Relaxed point defects in Th4Ru3 (I-43d)

Each is one defect in a periodic cell, named by the atoms that it adds and removes. Nearby atoms may have rearranged, and its site needn't be the most stable one. Unless it was free, the lattice is the bulk crystal's, which may come from another functional.

One interstitial He atom (HeRu24Th32), relaxed in r2SCAN with the lattice free:
57
Lattice="-8.8487 -8.8048 0 0 8.8048 8.8487 -17.6975 -17.6096 -17.6975" pbc="T T T"
Th -17.244 -17.152 -17.217
Th -20.367 -19.355 -15.958
Th -23.884 -23.746 -15.019
Ru -17.699 -15.421 -14.398
Ru -24.334 -20.886 -13.273
Ru -19.895 -18.748 -13.273
Th -22.497 -18.105 -12.808
Th -19.429 -15.866 -11.514
Th -15.935 -14.941 -11.527
Ru -18.757 -13.197 -11.05
Th -15.95 -11.443 -10.6
Ru -13.269 -10.999 -9.98
Th -22.584 -17.154 -9.312
Th -21.649 -13.663 -9.306
Ru -15.485 -14.27 -8.864
Ru -19.91 -16.537 -8.849
Th -18.17 -13.663 -8.392
Ru -17.709 -11.016 -7.696
Th -15.026 -11.44 -7.09
Th -11.527 -10.552 -7.107
Ru -21.062 -13.197 -6.648
Ru -14.361 -8.792 -6.638
Th -15.021 -14.913 -6.262
Th -11.542 -7.061 -6.183
Ru -8.949 -6.597 -5.622
Th -18.158 -12.771 -4.89
Th -17.231 -9.272 -4.874
Ru -15.485 -12.132 -4.424
Ru -11.076 -9.943 -4.424
Th -13.739 -9.272 -3.974
Th -12.82 -3.968 -3.965
Ru -13.272 -6.616 -3.3
Th -10.598 -7.059 -2.674
Th -7.101 -6.108 -2.587
Ru -16.61 -8.792 -2.211
Ru -9.93 -4.41 -2.208
Th -7.096 -2.635 -1.759
Th -10.595 -1.748 -1.742
Th -1.755 -1.745 -1.74
Ru -4.413 -2.211 -1.152
Th -13.726 -8.347 -0.481
Th -12.803 -4.856 -0.466
Ru -11.061 -7.676 0
Ru -6.637 -5.465 0.015
Th -9.319 -4.856 0.466
Th -8.387 0.456 0.463
Ru -8.853 -2.194 1.131
Th -6.171 -2.638 1.751
Ru -5.438 -0.006 2.112
Ru -12.192 -4.41 2.208
Th -2.675 1.745 2.674
Th -9.302 -3.968 3.965
Th -8.474 -0.495 3.96
He -6.637 1.101 4.424
Th -3.964 4.839 4.89
Ru -4.324 2.207 5.622
Ru -7.835 -0.006 6.737
